Relaxed structures from a DFT study of a neutral C atom on P's site in H-covered InP(001)-2×2

They can include metastable forms and reference structures, such as a clean host or a free molecule. Learned potentials proposed many of the starting structures, and made any amorphous part.

A slab (CH16In56P63, net moment 1 μB), relaxed in r2SCAN+rVV10 with the first 28 atoms held:
136
Lattice="11.7716 0 0 0 11.7716 0 0 0 35" pbc="T T F"
H 0.703 0.703 6
H 6.588 0.703 6
H 2.24 2.24 6
H 8.126 2.24 6
H 5.183 5.183 6
H 11.069 5.183 6
H 0.703 6.588 6
H 6.588 6.588 6
H 2.24 8.126 6
H 8.126 8.126 6
H 5.183 11.069 6
H 11.069 11.069 6
P 1.472 1.472 6.929
P 7.357 1.472 6.929
P 4.414 4.414 6.929
P 10.3 4.414 6.929
P 1.472 7.357 6.929
P 7.357 7.357 6.929
P 4.414 10.3 6.929
P 10.3 10.3 6.929
In 2.943 0 8.4
In 8.829 0 8.4
In 0 2.943 8.4
In 5.886 2.943 8.4
In 2.943 5.886 8.4
In 8.829 5.886 8.4
In 0 8.829 8.4
In 5.886 8.829 8.4
P 4.41 1.505 9.873
P 10.288 1.512 9.872
P 1.505 4.41 9.873
P 7.398 4.402 9.872
P 4.402 7.398 9.872
P 10.296 7.391 9.872
P 1.513 10.288 9.872
P 7.391 10.296 9.873
In 0.032 0.032 11.301
In 5.919 0.033 11.323
In 0.032 5.918 11.323
In 5.918 5.918 11.3
In 3.009 3.009 11.37
In 8.895 3.01 11.391
In 3.01 8.896 11.391
In 8.895 8.895 11.37
P 1.508 1.508 12.78
P 7.395 1.509 12.812
P 4.476 4.476 12.823
P 1.509 7.394 12.811
P 7.394 7.394 12.779
P 10.362 10.361 12.824
P 10.361 4.475 12.855
P 4.476 10.361 12.855
In 8.879 0.046 14.289
In 2.971 0.067 14.289
In 0.066 2.968 14.288
In 5.931 2.993 14.29
In 2.992 5.93 14.289
In 8.854 5.952 14.289
In 0.044 8.876 14.29
In 5.953 8.855 14.288
P 4.44 1.542 15.761
P 10.364 1.502 15.762
P 1.541 4.438 15.758
P 7.386 4.48 15.763
P 4.48 7.386 15.76
P 10.323 7.425 15.761
P 7.428 10.324 15.758
P 1.502 10.363 15.759
In 5.935 0.047 17.174
In 8.878 2.994 17.185
In 0.042 5.926 17.174
In 2.994 8.878 17.182
In 0.046 0.043 17.279
In 2.992 2.994 17.286
In 5.929 5.932 17.284
In 8.878 8.879 17.286
P 7.406 1.517 18.632
P 10.349 4.46 18.639
P 1.517 7.401 18.623
P 4.466 10.35 18.63
P 1.518 1.517 18.769
P 4.46 4.463 18.779
P 7.404 7.407 18.773
P 10.349 10.348 18.776
In 3.042 0.003 20.169
In 8.837 0.102 20.178
In 5.98 2.94 20.175
In 11.768 3.026 20.178
In 8.924 5.89 20.176
In 2.933 5.98 20.175
In 0.095 8.821 20.168
In 5.889 8.931 20.175
P 4.543 1.434 21.648
P 7.485 4.381 21.638
P 1.427 4.539 21.645
P 10.433 7.324 21.648
P 4.371 7.495 21.635
P 1.597 10.27 21.632
P 7.327 10.44 21.645
P 10.277 1.59 21.664
In 0.062 0.032 22.923
In 2.977 2.984 22.894
In 5.924 5.941 22.879
In 8.884 8.891 22.894
In 5.959 0.07 23.325
In 8.872 2.995 23.316
In 0.024 5.907 23.325
In 2.979 8.888 23.299
P 1.531 1.511 24.317
P 4.484 4.433 24.262
P 7.434 7.382 24.261
P 10.356 10.335 24.318
P 7.401 1.554 24.9
P 10.312 4.466 24.9
P 1.512 7.407 24.86
P 4.46 10.354 24.86
In 9.149 0 26.027
In 0.096 2.718 26.026
In 3.157 5.756 25.963
In 6.111 8.71 25.963
In 2.959 0.343 26.064
In 5.816 3.291 26.115
In 8.575 6.051 26.114
In 11.524 8.907 26.065
C 6.67 5.196 27.026
P 5.382 6.484 27.095
P 2.267 3.674 27.215
P 8.193 9.6 27.215
P 0.782 11.084 27.204
P 3.909 2.208 27.549
P 9.658 7.957 27.549
P 10.993 0.874 27.574
H 6.921 4.946 28.066
H 1.955 4.072 28.537
H 7.794 9.911 28.537
H 1.106 10.761 28.544

A slab (CH16In56P63, net moment 1 μB), relaxed in r2SCAN+rVV10 with the first 28 atoms held:
136
Lattice="11.7716 0 0 0 11.7716 0 0 0 35" pbc="T T F"
H 0.703 0.703 6
H 6.588 0.703 6
H 2.24 2.24 6
H 8.126 2.24 6
H 5.183 5.183 6
H 11.069 5.183 6
H 0.703 6.588 6
H 6.588 6.588 6
H 2.24 8.126 6
H 8.126 8.126 6
H 5.183 11.069 6
H 11.069 11.069 6
P 1.472 1.472 6.929
P 7.357 1.472 6.929
P 4.414 4.414 6.929
P 10.3 4.414 6.929
P 1.472 7.357 6.929
P 7.357 7.357 6.929
P 4.414 10.3 6.929
P 10.3 10.3 6.929
In 2.943 0 8.4
In 8.829 0 8.4
In 0 2.943 8.4
In 5.886 2.943 8.4
In 2.943 5.886 8.4
In 8.829 5.886 8.4
In 0 8.829 8.4
In 5.886 8.829 8.4
P 4.41 1.505 9.872
P 10.288 1.512 9.873
P 1.505 4.41 9.872
P 7.398 4.402 9.872
P 4.402 7.398 9.873
P 10.296 7.391 9.873
P 1.512 10.288 9.872
P 7.391 10.295 9.872
In 0.032 0.032 11.301
In 5.918 0.032 11.323
In 0.033 5.918 11.323
In 5.918 5.917 11.301
In 3.009 3.009 11.37
In 8.895 3.01 11.391
In 3.01 8.895 11.391
In 8.895 8.895 11.37
P 1.508 1.508 12.78
P 7.394 1.509 12.812
P 4.475 4.475 12.823
P 1.509 7.394 12.812
P 7.394 7.394 12.779
P 10.361 10.361 12.824
P 10.361 4.476 12.855
P 4.476 10.361 12.855
In 8.878 0.045 14.289
In 2.971 0.067 14.289
In 0.066 2.969 14.288
In 5.929 2.991 14.289
In 2.993 5.931 14.289
In 8.856 5.954 14.289
In 0.044 8.876 14.289
In 5.952 8.854 14.288
P 4.439 1.54 15.763
P 10.363 1.502 15.761
P 1.541 4.438 15.759
P 7.386 4.48 15.758
P 4.48 7.385 15.762
P 10.325 7.426 15.763
P 7.427 10.324 15.759
P 1.502 10.363 15.758
In 5.931 0.042 17.177
In 8.876 2.996 17.181
In 0.047 5.929 17.177
In 2.993 8.878 17.181
In 0.046 0.043 17.277
In 2.992 2.994 17.287
In 5.932 5.929 17.283
In 8.877 8.88 17.287
P 7.403 1.519 18.627
P 10.347 4.463 18.635
P 1.521 7.403 18.629
P 4.463 10.345 18.636
P 1.516 1.517 18.769
P 4.462 4.462 18.779
P 7.405 7.404 18.772
P 10.349 10.35 18.775
In 3.039 0.002 20.171
In 8.835 0.106 20.172
In 5.975 2.932 20.175
In 11.763 3.028 20.172
In 8.931 5.894 20.176
In 2.947 5.986 20.178
In 0.095 8.825 20.17
In 5.883 8.916 20.178
P 7.487 4.379 21.628
P 1.431 4.541 21.63
P 1.593 10.273 21.637
P 7.326 10.435 21.63
P 4.54 1.429 21.654
P 10.271 1.595 21.663
P 10.438 7.326 21.654
P 4.383 7.483 21.661
In 0.054 0.039 22.922
In 2.972 2.987 22.886
In 5.946 5.919 22.905
In 8.88 8.895 22.886
In 5.945 0.032 23.317
In 8.863 3.004 23.308
In 0.062 5.921 23.317
In 2.975 8.892 23.308
P 1.52 1.524 24.313
P 4.449 4.444 24.273
P 7.423 7.416 24.272
P 10.342 10.346 24.314
P 7.397 1.529 24.874
P 10.337 4.469 24.875
P 1.528 7.404 24.878
P 4.462 10.338 24.879
In 2.921 0.31 26.044
In 0.124 2.746 26.042
In 5.667 3.087 26.044
In 3.293 5.877 26.039
In 8.779 6.2 26.045
In 5.989 8.572 26.038
In 11.557 8.945 26.044
In 9.12 11.743 26.042
C 5.212 6.654 26.806
P 6.483 5.383 27.082
P 2.295 3.735 27.219
P 8.131 9.571 27.218
P 0.764 11.103 27.207
P 10.976 0.891 27.567
P 3.836 2.155 27.578
P 9.711 8.03 27.578
H 6.58 5.284 28.494
H 1.095 10.772 28.543
H 1.949 4.054 28.554
H 7.812 9.917 28.554

A slab (CH16In56P63), relaxed in r2SCAN+rVV10 with the first 28 atoms held:
136
Lattice="11.7716 0 0 0 11.7716 0 0 0 35" pbc="T T F"
H 0.703 0.703 6
H 6.588 0.703 6
H 2.24 2.24 6
H 8.126 2.24 6
H 5.183 5.183 6
H 11.069 5.183 6
H 0.703 6.588 6
H 6.588 6.588 6
H 2.24 8.126 6
H 8.126 8.126 6
H 5.183 11.069 6
H 11.069 11.069 6
P 1.472 1.472 6.929
P 7.357 1.472 6.929
P 4.414 4.414 6.929
P 10.3 4.414 6.929
P 1.472 7.357 6.929
P 7.357 7.357 6.929
P 4.414 10.3 6.929
P 10.3 10.3 6.929
In 2.943 0 8.4
In 8.829 0 8.4
In 0 2.943 8.4
In 5.886 2.943 8.4
In 2.943 5.886 8.4
In 8.829 5.886 8.4
In 0 8.829 8.4
In 5.886 8.829 8.4
P 4.409 1.506 9.873
P 10.289 1.512 9.872
P 1.506 4.409 9.872
P 7.397 4.403 9.872
P 4.403 7.397 9.873
P 10.295 7.392 9.872
P 1.512 10.289 9.872
P 7.392 10.295 9.872
In 0.032 0.031 11.303
In 5.918 0.032 11.321
In 0.032 5.918 11.321
In 5.916 5.915 11.304
In 3.011 3.012 11.373
In 8.895 3.009 11.388
In 3.009 8.896 11.388
In 8.895 8.896 11.372
P 1.509 1.509 12.779
P 7.395 1.508 12.808
P 4.476 4.476 12.834
P 1.508 7.395 12.808
P 7.393 7.393 12.779
P 10.361 10.361 12.828
P 10.361 4.476 12.851
P 4.475 10.361 12.851
In 8.876 0.048 14.291
In 2.973 0.068 14.285
In 0.066 2.971 14.286
In 5.935 2.985 14.294
In 2.987 5.937 14.294
In 8.856 5.95 14.286
In 0.046 8.874 14.291
In 5.948 8.853 14.285
P 4.443 1.533 15.765
P 10.363 1.507 15.761
P 1.534 4.442 15.76
P 7.394 4.474 15.761
P 4.473 7.395 15.765
P 10.325 7.421 15.76
P 7.422 10.324 15.755
P 1.506 10.364 15.755
In 5.927 0.029 17.187
In 8.888 3 17.196
In 0.035 5.924 17.187
In 2.996 8.894 17.196
In 0.051 0.048 17.267
In 2.998 3.001 17.276
In 5.925 5.922 17.269
In 8.872 8.876 17.275
P 7.403 1.516 18.624
P 1.517 7.405 18.624
P 10.349 4.463 18.671
P 4.463 10.349 18.673
P 1.524 1.523 18.753
P 4.463 4.463 18.772
P 7.397 7.398 18.753
P 10.349 10.349 18.753
In 3.05 0.054 20.189
In 8.84 0.096 20.153
In 5.977 2.929 20.17
In 0.039 3.035 20.186
In 8.885 5.888 20.186
In 2.946 5.994 20.17
In 0.083 8.828 20.153
In 5.873 8.87 20.189
P 10.284 1.591 21.632
P 10.411 7.333 21.632
P 1.594 10.281 21.602
P 7.33 10.413 21.602
P 4.515 1.504 21.691
P 7.428 4.4 21.654
P 1.496 4.523 21.654
P 4.408 7.42 21.691
In 0.085 0.062 22.89
In 8.839 8.861 22.891
In 3.171 3.212 23.071
In 5.753 5.712 23.07
In 5.951 0.042 23.237
In 8.858 2.999 23.241
In 0.066 5.924 23.24
In 2.972 8.882 23.238
P 1.57 1.582 24.239
P 7.353 7.342 24.239
C 4.462 4.462 24.3
P 10.348 10.348 24.268
P 7.383 1.541 24.806
P 10.348 4.462 24.817
P 1.541 7.382 24.807
P 4.462 10.348 24.81
In 5.553 3.184 25.714
In 3.37 5.74 25.715
In 9.121 -0.001 25.97
In 2.938 0.331 25.955
In 0.126 2.73 25.966
In 8.797 6.193 25.966
In 5.986 8.593 25.956
In 11.574 8.925 25.97
P 2.316 3.706 27.147
P 6.607 5.218 27.146
P 8.162 9.576 27.179
P 0.762 11.119 27.179
P 10.988 0.882 27.545
P 3.877 2.2 27.483
P 5.047 6.724 27.484
P 9.706 8.042 27.544
H 2.022 4.106 28.473
H 6.902 4.818 28.473
H 7.821 9.91 28.512
H 1.101 10.785 28.513

A slab (CH16In56P63), relaxed in r2SCAN+rVV10 with the first 28 atoms held:
136
Lattice="11.7716 0 0 0 11.7716 0 0 0 35" pbc="T T F"
H 0.703 0.703 6
H 6.588 0.703 6
H 2.24 2.24 6
H 8.126 2.24 6
H 5.183 5.183 6
H 11.069 5.183 6
H 0.703 6.588 6
H 6.588 6.588 6
H 2.24 8.126 6
H 8.126 8.126 6
H 5.183 11.069 6
H 11.069 11.069 6
P 1.472 1.472 6.929
P 7.357 1.472 6.929
P 4.414 4.414 6.929
P 10.3 4.414 6.929
P 1.472 7.357 6.929
P 7.357 7.357 6.929
P 4.414 10.3 6.929
P 10.3 10.3 6.929
In 2.943 0 8.4
In 8.829 0 8.4
In 0 2.943 8.4
In 5.886 2.943 8.4
In 2.943 5.886 8.4
In 8.829 5.886 8.4
In 0 8.829 8.4
In 5.886 8.829 8.4
P 4.41 1.505 9.873
P 10.287 1.513 9.873
P 1.505 4.41 9.872
P 7.398 4.401 9.872
P 4.402 7.398 9.872
P 10.296 7.391 9.872
P 1.513 10.288 9.872
P 7.391 10.296 9.872
In 0.032 0.031 11.3
In 5.92 0.034 11.325
In 0.033 5.918 11.324
In 5.918 5.917 11.3
In 3.009 3.01 11.369
In 8.894 3.008 11.392
In 3.009 8.895 11.391
In 8.895 8.896 11.369
P 1.508 1.508 12.777
P 7.394 1.509 12.817
P 4.476 4.476 12.823
P 1.509 7.394 12.814
P 7.394 7.394 12.777
P 10.361 10.361 12.823
P 10.361 4.475 12.854
P 4.476 10.361 12.854
In 8.881 0.043 14.293
In 2.971 0.068 14.286
In 0.065 2.967 14.286
In 5.928 2.993 14.293
In 2.994 5.93 14.29
In 8.855 5.952 14.286
In 0.043 8.878 14.29
In 5.953 8.855 14.286
P 4.434 1.541 15.764
P 10.368 1.501 15.764
P 1.54 4.435 15.756
P 7.386 4.483 15.761
P 4.481 7.388 15.761
P 10.322 7.426 15.761
P 7.427 10.32 15.76
P 1.502 10.367 15.757
In 5.935 0.046 17.172
In 8.874 2.992 17.181
In 0.044 5.925 17.169
In 2.994 8.884 17.178
In 0.055 0.047 17.284
In 2.983 2.991 17.291
In 5.935 5.936 17.284
In 8.874 8.873 17.291
P 7.403 1.517 18.626
P 10.349 4.46 18.631
P 1.517 7.403 18.617
P 4.463 10.352 18.631
P 1.518 1.518 18.792
P 4.463 4.461 18.768
P 7.403 7.403 18.79
P 10.349 10.35 18.768
In 3.066 0.013 20.189
In 8.838 0.102 20.171
In 5.971 2.936 20.171
In 11.743 3.024 20.189
In 8.925 5.869 20.183
In 2.947 5.987 20.156
In 0.091 8.822 20.156
In 5.884 8.941 20.183
P 7.501 4.34 21.643
P 1.443 4.539 21.619
P 10.426 7.328 21.641
P 4.383 7.482 21.641
P 1.595 10.269 21.619
P 7.309 10.469 21.643
P 4.585 1.42 21.68
P 10.224 1.618 21.679
In 0.034 0.042 22.862
In 3.004 2.996 22.863
In 5.949 5.907 22.856
In 8.861 8.902 22.857
In 0.045 5.905 23.278
In 2.993 8.904 23.279
In 6.132 0.198 23.416
In 8.678 2.84 23.417
P 1.519 1.519 24.256
P 4.528 4.404 24.269
P 7.404 7.404 24.257
P 10.282 10.406 24.269
C 7.404 1.519 24.753
P 10.306 4.438 24.818
P 4.504 10.372 24.818
P 1.519 7.404 24.851
In 8.913 0.195 25.782
In 5.896 2.843 25.782
In 2.921 0.289 25.968
In 0.116 2.748 25.968
In 3.296 5.822 25.96
In 8.821 6.209 25.981
In 5.988 8.601 25.981
In 11.514 8.987 25.96
P 6.676 5.138 27.131
P 8.134 9.671 27.131
P 2.37 3.635 27.169
P 0.668 11.174 27.169
P 10.862 0.914 27.46
P 3.947 2.123 27.46
P 5.155 6.689 27.543
P 9.654 8.121 27.543
H 2.085 3.974 28.514
H 7.034 4.811 28.462
H 7.776 10 28.462
H 0.953 10.835 28.515

A slab (CH16In56P63), relaxed in r2SCAN+rVV10 with the first 28 atoms held:
136
Lattice="11.7716 0 0 0 11.7716 0 0 0 35" pbc="T T F"
H 0.703 0.703 6
H 6.588 0.703 6
H 2.24 2.24 6
H 8.126 2.24 6
H 5.183 5.183 6
H 11.069 5.183 6
H 0.703 6.588 6
H 6.588 6.588 6
H 2.24 8.126 6
H 8.126 8.126 6
H 5.183 11.069 6
H 11.069 11.069 6
P 1.472 1.472 6.929
P 7.357 1.472 6.929
P 4.414 4.414 6.929
P 10.3 4.414 6.929
P 1.472 7.357 6.929
P 7.357 7.357 6.929
P 4.414 10.3 6.929
P 10.3 10.3 6.929
In 2.943 0 8.4
In 8.829 0 8.4
In 0 2.943 8.4
In 5.886 2.943 8.4
In 2.943 5.886 8.4
In 8.829 5.886 8.4
In 0 8.829 8.4
In 5.886 8.829 8.4
P 4.411 1.504 9.87
P 10.289 1.511 9.87
P 1.504 4.41 9.868
P 7.397 4.403 9.875
P 4.403 7.397 9.87
P 10.296 7.389 9.87
P 1.511 10.289 9.872
P 7.389 10.296 9.868
In 0.029 0.03 11.305
In 5.918 0.031 11.324
In 0.029 5.914 11.324
In 5.913 5.918 11.308
In 3.006 3.007 11.367
In 8.894 3.004 11.393
In 3.007 8.891 11.391
In 8.889 8.889 11.367
P 1.507 1.509 12.777
P 7.394 1.501 12.812
P 4.466 4.473 12.823
P 1.505 7.389 12.808
P 7.389 7.397 12.782
P 10.354 10.356 12.819
P 10.363 4.47 12.854
P 4.475 10.359 12.85
In 8.871 0.031 14.296
In 2.972 0.068 14.284
In 0.072 2.97 14.296
In 5.931 2.991 14.286
In 2.978 5.924 14.298
In 8.849 5.944 14.285
In 0.035 8.868 14.284
In 5.951 8.862 14.298
P 1.498 10.36 15.74
P 4.44 1.54 15.754
P 10.361 1.497 15.751
P 1.536 4.436 15.783
P 7.384 4.474 15.753
P 4.475 7.383 15.752
P 10.318 7.418 15.754
P 7.422 10.322 15.783
In 5.936 0.07 17.195
In 8.878 2.985 17.18
In 0.011 5.918 17.194
In 2.985 8.879 17.166
In 0.045 0.036 17.26
In 3.023 3.001 17.3
In 5.924 5.929 17.279
In 8.862 8.84 17.301
P 1.516 7.396 18.609
P 4.462 10.343 18.616
P 1.519 1.515 18.741
P 7.381 1.568 18.652
P 10.291 4.477 18.658
P 10.343 10.34 18.748
P 4.51 4.444 18.798
P 7.415 7.348 18.793
In 3.064 0.03 20.139
In 8.831 0.11 20.121
In 11.751 3.025 20.121
In 2.971 5.986 20.133
In 0.06 8.791 20.139
In 5.875 8.885 20.134
In 6.171 3.118 20.31
In 8.738 5.69 20.311
P 4.582 1.494 21.584
P 10.228 1.63 21.613
C 7.453 4.405 21.578
P 1.437 4.539 21.576
P 10.365 7.276 21.584
P 4.441 7.417 21.645
P 1.59 10.268 21.571
P 7.32 10.422 21.577
In 6.114 5.743 22.69
In 0.032 0.054 22.818
In 2.994 3.007 22.836
In 8.852 8.865 22.836
In 8.66 3.2 22.994
In 5.932 0.051 23.217
In 0.036 5.926 23.217
In 2.99 8.869 23.206
P 1.512 1.52 24.221
P 4.498 4.482 24.2
P 7.375 7.361 24.199
P 10.338 10.346 24.222
P 7.403 1.585 24.721
P 10.273 4.455 24.721
P 1.508 7.411 24.789
P 4.447 10.351 24.789
In 9.11 0.029 25.883
In 2.907 0.313 25.945
In 0.059 2.749 25.883
In 5.654 3.048 25.925
In 3.267 5.88 25.906
In 8.81 6.206 25.924
In 5.979 8.592 25.906
In 11.547 8.951 25.945
P 2.253 3.715 27.105
P 8.143 9.606 27.105
P 6.633 5.225 27.152
P 0.723 11.136 27.154
P 10.949 0.91 27.485
P 3.792 2.178 27.508
P 5.092 6.767 27.516
P 9.681 8.067 27.508
H 1.914 4.077 28.432
H 7.783 9.945 28.432
H 6.967 4.894 28.488
H 1.049 10.812 28.493

A slab (CH16In56P63), relaxed in r2SCAN+rVV10 with the first 28 atoms held:
136
Lattice="11.7716 0 0 0 11.7716 0 0 0 35" pbc="T T F"
H 0.703 0.703 6
H 6.588 0.703 6
H 2.24 2.24 6
H 8.126 2.24 6
H 5.183 5.183 6
H 11.069 5.183 6
H 0.703 6.588 6
H 6.588 6.588 6
H 2.24 8.126 6
H 8.126 8.126 6
H 5.183 11.069 6
H 11.069 11.069 6
P 1.472 1.472 6.929
P 7.357 1.472 6.929
P 4.414 4.414 6.929
P 10.3 4.414 6.929
P 1.472 7.357 6.929
P 7.357 7.357 6.929
P 4.414 10.3 6.929
P 10.3 10.3 6.929
In 2.943 0 8.4
In 8.829 0 8.4
In 0 2.943 8.4
In 5.886 2.943 8.4
In 2.943 5.886 8.4
In 8.829 5.886 8.4
In 0 8.829 8.4
In 5.886 8.829 8.4
P 4.41 1.504 9.869
P 10.289 1.511 9.872
P 1.504 4.411 9.869
P 7.397 4.402 9.87
P 4.404 7.397 9.875
P 10.296 7.389 9.869
P 1.511 10.289 9.87
P 7.389 10.296 9.869
In 0.031 0.028 11.305
In 5.914 0.029 11.324
In 0.031 5.917 11.324
In 5.918 5.913 11.308
In 3.006 3.007 11.367
In 8.891 3.007 11.391
In 3.004 8.894 11.393
In 8.889 8.889 11.367
P 1.509 1.506 12.777
P 7.389 1.505 12.808
P 4.473 4.467 12.823
P 1.502 7.394 12.811
P 7.396 7.389 12.782
P 10.357 10.354 12.819
P 10.359 4.475 12.85
P 4.47 10.362 12.854
In 8.871 0.038 14.284
In 2.971 0.073 14.296
In 0.066 2.969 14.284
In 5.922 2.977 14.298
In 2.993 5.932 14.286
In 8.863 5.952 14.297
In 5.942 8.847 14.286
In 0.03 8.869 14.296
P 10.359 1.499 15.745
P 1.541 4.439 15.749
P 7.382 4.476 15.748
P 7.419 10.317 15.749
P 1.497 10.361 15.747
P 4.437 1.534 15.787
P 4.474 7.384 15.758
P 10.323 7.421 15.787
In 5.923 0.007 17.194
In 8.874 2.99 17.167
In 0.074 5.93 17.194
In 2.982 8.882 17.182
In 0.04 0.041 17.26
In 2.998 3.025 17.3
In 5.932 5.921 17.279
In 8.838 8.866 17.3
P 7.396 1.516 18.61
P 10.342 4.462 18.617
P 1.516 1.518 18.741
P 1.567 7.38 18.652
P 4.479 10.292 18.658
P 10.34 10.343 18.748
P 4.444 4.509 18.798
P 7.349 7.415 18.792
In 8.807 0.075 20.139
In 0.015 3.048 20.14
In 5.972 2.957 20.135
In 8.899 5.889 20.135
In 0.096 8.816 20.122
In 3.039 11.765 20.123
In 3.125 6.176 20.308
In 5.684 8.731 20.309
P 4.536 1.44 21.611
P 10.271 1.587 21.604
P 7.416 4.442 21.615
P 1.49 4.584 21.553
P 10.419 7.323 21.611
C 4.407 7.451 21.594
P 1.635 10.223 21.582
P 7.275 10.369 21.552
In 5.759 6.099 22.684
In 0.08 0.006 22.819
In 2.982 3.018 22.84
In 8.841 8.877 22.84
In 3.182 8.678 22.985
In 5.956 0.007 23.219
In 8.839 3.021 23.207
In 0.08 5.903 23.219
P 1.518 1.512 24.221
P 4.485 4.497 24.201
P 7.361 7.374 24.2
P 10.347 10.34 24.222
P 1.582 7.408 24.721
P 4.451 10.277 24.722
P 7.415 1.506 24.788
P 10.352 4.444 24.789
In 2.945 0.258 25.885
In 0.116 2.709 25.945
In 5.683 3.065 25.904
In 3.25 5.857 25.931
In 8.793 6.176 25.903
In 6.003 8.61 25.931
In 11.602 8.914 25.886
In 9.151 11.744 25.945
P 2.301 3.666 27.143
P 8.193 9.558 27.143
P 0.775 11.084 27.131
P 6.638 5.222 27.155
P 11.007 0.852 27.522
P 3.847 2.12 27.464
P 5.098 6.762 27.517
P 9.739 8.012 27.464
H 1.973 3.979 28.484
H 6.982 4.879 28.485
H 7.88 9.886 28.484
H 1.123 10.737 28.459

A slab (CH16In56P63), relaxed in r2SCAN+rVV10 with the first 28 atoms held:
136
Lattice="11.7716 0 0 0 11.7716 0 0 0 35" pbc="T T F"
H 0.703 0.703 6
H 6.588 0.703 6
H 2.24 2.24 6
H 8.126 2.24 6
H 5.183 5.183 6
H 11.069 5.183 6
H 0.703 6.588 6
H 6.588 6.588 6
H 2.24 8.126 6
H 8.126 8.126 6
H 5.183 11.069 6
H 11.069 11.069 6
P 1.472 1.472 6.929
P 7.357 1.472 6.929
P 4.414 4.414 6.929
P 10.3 4.414 6.929
P 1.472 7.357 6.929
P 7.357 7.357 6.929
P 4.414 10.3 6.929
P 10.3 10.3 6.929
In 2.943 0 8.4
In 8.829 0 8.4
In 0 2.943 8.4
In 5.886 2.943 8.4
In 2.943 5.886 8.4
In 8.829 5.886 8.4
In 0 8.829 8.4
In 5.886 8.829 8.4
P 4.414 1.498 9.869
P 10.29 1.512 9.868
P 1.498 4.413 9.869
P 7.4 4.402 9.869
P 4.402 7.4 9.869
P 10.298 7.386 9.868
P 1.512 10.29 9.868
P 7.386 10.297 9.867
In 0.031 0.03 11.301
In 5.909 0.018 11.335
In 0.019 5.909 11.335
In 5.908 5.908 11.301
In 3.003 3.004 11.363
In 8.896 3.006 11.395
In 3.005 8.897 11.395
In 8.881 8.881 11.363
P 1.506 1.506 12.773
P 7.39 1.504 12.8
P 4.467 4.467 12.814
P 1.504 7.39 12.8
P 7.384 7.384 12.772
P 10.353 10.353 12.802
P 10.354 4.468 12.874
P 4.468 10.354 12.873
In 8.872 0.034 14.274
In 2.971 0.089 14.306
In 0.087 2.969 14.306
In 5.924 2.978 14.288
In 2.98 5.927 14.288
In 8.817 5.936 14.306
In 5.934 8.816 14.306
In 0.033 8.87 14.273
P 10.357 1.495 15.739
P 10.316 7.416 15.738
P 7.416 10.315 15.734
P 1.494 10.357 15.735
P 4.416 1.581 15.78
P 1.582 4.415 15.776
P 7.328 4.486 15.777
P 4.486 7.329 15.781
In 5.924 0.053 17.135
In 8.848 2.983 17.142
In 0.056 5.921 17.135
In 2.98 8.851 17.142
In 0.059 0.056 17.251
In 8.845 8.848 17.257
In 3.166 3.17 17.414
In 5.738 5.733 17.409
P 7.339 1.563 18.602
P 10.339 4.453 18.583
P 1.563 7.338 18.602
P 4.453 10.339 18.583
P 1.558 1.558 18.693
C 4.453 4.453 18.697
P 7.345 7.344 18.694
P 10.339 10.339 18.725
In 5.763 3.133 19.909
In 3.142 5.771 19.909
In 3.034 0.021 20.099
In 8.797 0.119 20.087
In 0.007 3.02 20.1
In 8.897 5.884 20.1
In 0.107 8.785 20.087
In 5.87 8.884 20.099
P 4.547 1.493 21.527
P 7.417 4.356 21.499
P 1.488 4.548 21.499
P 4.357 7.412 21.527
P 1.59 10.26 21.546
P 7.314 10.415 21.546
P 10.262 1.587 21.576
P 10.414 7.318 21.576
In 0.046 0.023 22.81
In 2.966 2.987 22.803
In 5.938 5.917 22.802
In 8.858 8.881 22.811
In 5.927 0.06 23.163
In 8.818 3.003 23.165
In 0.087 5.902 23.164
In 2.978 8.845 23.164
P 1.507 1.507 24.214
P 4.452 4.452 24.216
P 7.396 7.396 24.214
P 10.338 10.338 24.221
P 10.338 4.452 24.736
P 4.452 10.338 24.737
P 7.391 1.514 24.769
P 1.515 7.39 24.769
In 2.917 0.289 25.921
In 0.094 2.723 25.919
In 5.66 3.048 25.934
In 3.246 5.857 25.934
In 8.812 6.182 25.919
In 5.988 8.616 25.921
In 11.555 8.928 25.931
In 9.123 11.749 25.931
P 2.265 3.688 27.13
P 6.64 5.218 27.13
P 8.157 9.577 27.131
P 0.748 11.1 27.131
P 10.973 0.878 27.493
P 3.812 2.138 27.492
P 5.094 6.767 27.493
P 9.705 8.027 27.493
H 1.925 4.017 28.464
H 6.982 4.889 28.464
H 7.821 9.91 28.465
H 1.085 10.767 28.466
